Relaxed structures: Fd-3m Si(110) on I-42d CuGaS2(110)

2 cells of Si(110) on 1 of CuGaS2(110), with [1-12] along [1-11]; the film is strained by −2.3% and −3.7% in the plane and +2.1% along its normal. The learned potential PET-MAD placed the film on the substrate, for up to three pairs of terminations. DFT then relaxed up to 6 Å on each side of the interface, with the rest of the substrate held and the rest of the film rigid, and the same atoms of each slab alone.

The interface (Cu12Ga12H4S24Si48), relaxed in r2SCAN+rVV10:
100
Lattice="6.4373 0 0 -2.0646 6.0972 0 0 0 60.48" pbc="T T F"
S 3.248 2.337 7.447
S -1.048 5.406 7.771
Ga 2.928 0.373 8.292
Cu 5.068 3.237 8.3
Cu 2.353 2.87 9.469
S 2.195 5.25 9.646
Ga 4.312 6.092 9.644
S 0.088 2.283 9.679
S 3.263 2.287 11.513
Ga -1.013 3.061 11.523
S -1.018 5.346 11.53
Cu 1.143 6.093 11.508
Cu 0 0 13.399
S 0.029 2.285 13.401
Ga 2.186 3.049 13.399
S 2.218 5.337 13.397
Ga 3.219 0 15.275
S 3.25 2.288 15.277
Cu -1.032 3.049 15.275
S -1.003 5.334 15.273
S 0.031 2.288 17.149
Ga 0 0 17.151
Cu 2.186 3.049 17.151
S 2.216 5.334 17.152
Cu 3.219 0 19.026
S 3.248 2.285 19.025
Ga -1.032 3.049 19.026
S -1.001 5.337 19.028
Cu 0 0 20.902
S 0.029 2.285 20.904
Ga 2.186 3.049 20.902
S 2.218 5.337 20.901
Ga 3.219 0 22.778
S 3.25 2.288 22.78
Cu -1.032 3.049 22.778
S -1.003 5.334 22.776
Cu 2.178 3.054 24.645
Ga 4.36 6.095 24.642
S 0.024 2.288 24.675
S 2.205 5.334 24.658
S 3.229 2.274 26.509
Ga 5.36 3.064 26.53
S -1.006 5.34 26.504
Cu 1.156 6.087 26.554
S 0.085 2.198 28.388
S 2.234 5.285 28.391
Ga 2.344 2.986 28.516
Cu -2.015 5.988 28.452
Si -0.87 5.213 30.218
Si 1.34 5.837 30.35
Si 3.49 2.051 30.369
Si -0.8 2.918 30.364
Si 0.298 2.025 32.25
Si 2.475 2.796 32.326
Si 2.498 5.104 32.259
Si -1.744 5.812 32.283
Si -0.729 2.787 34.226
Si 1.453 5.828 34.231
Si 3.525 2.037 34.259
Si -0.734 5.094 34.251
Si 0.3 2.044 36.201
Si 2.484 2.785 36.201
Si 2.486 5.093 36.201
Si -1.766 5.833 36.201
Si 3.518 2.044 38.162
Si -0.734 2.785 38.162
Si -0.733 5.093 38.162
Si 1.452 5.833 38.162
Si 0.3 2.044 40.123
Si 2.484 2.785 40.123
Si 2.486 5.093 40.123
Si -1.766 5.833 40.123
Si 3.518 2.044 42.084
Si -0.734 2.785 42.084
Si -0.733 5.093 42.084
Si 1.452 5.833 42.084
Si 0.3 2.044 44.045
Si 2.484 2.785 44.045
Si 2.486 5.093 44.045
Si -1.766 5.833 44.045
Si 3.518 2.044 46.006
Si -0.734 2.785 46.006
Si -0.733 5.093 46.006
Si 1.452 5.833 46.006
Si 0.303 2.046 47.961
Si 2.484 2.789 47.958
Si 2.489 5.095 47.961
Si -1.767 5.838 47.958
Si 3.515 2.054 49.916
Si -0.731 2.791 49.914
Si -0.736 5.103 49.916
Si 1.455 5.839 49.914
Si 0.301 2.054 51.874
Si 2.484 2.796 51.875
Si 2.487 5.102 51.874
Si -1.767 5.844 51.875
H 3.239 2.257 53.045
H -0.455 2.597 53.041
H -1.012 5.306 53.045
H 1.732 5.646 53.041

The strained slab of Fd-3m Si(110) alone (H4Si48), relaxed in r2SCAN+rVV10:
52
Lattice="6.4373 0 0 -2.0646 6.0972 0 0 0 38.4" pbc="T T F"
Si 3.306 2.193 7.665
Si -0.945 5.242 7.665
Si 3.127 0.013 8.453
Si 5.313 3.062 8.453
Si 2.513 2.757 9.851
Si -1.738 5.805 9.851
Si 0.295 2.039 9.966
Si 2.481 5.088 9.967
Si 3.497 2.052 11.879
Si -0.74 2.782 11.93
Si -0.754 5.1 11.879
Si 1.447 5.83 11.93
Si 0.302 2.034 13.874
Si 2.486 2.775 13.875
Si 2.488 5.083 13.874
Si -1.764 5.824 13.875
Si 3.521 2.034 15.835
Si -0.732 2.775 15.836
Si -0.73 5.083 15.835
Si 1.454 5.824 15.836
Si 0.302 2.034 17.796
Si 2.486 2.775 17.797
Si 2.488 5.083 17.796
Si -1.764 5.824 17.797
Si 3.521 2.034 19.758
Si -0.732 2.775 19.758
Si -0.73 5.083 19.758
Si 1.454 5.824 19.758
Si 0.302 2.034 21.718
Si 2.486 2.775 21.719
Si 2.488 5.083 21.718
Si -1.764 5.824 21.719
Si 3.521 2.034 23.68
Si -0.732 2.775 23.68
Si -0.73 5.083 23.68
Si 1.454 5.824 23.68
Si 0.305 2.037 25.634
Si 2.486 2.78 25.632
Si 2.491 5.085 25.634
Si -1.765 5.828 25.632
Si 3.517 2.044 27.589
Si -0.729 2.781 27.587
Si -0.734 5.093 27.589
Si 1.457 5.83 27.587
Si 0.303 2.044 29.547
Si 2.486 2.786 29.548
Si 2.489 5.093 29.547
Si -1.765 5.835 29.548
H 3.241 2.247 30.718
H -0.452 2.588 30.715
H -1.01 5.296 30.718
H 1.734 5.636 30.715
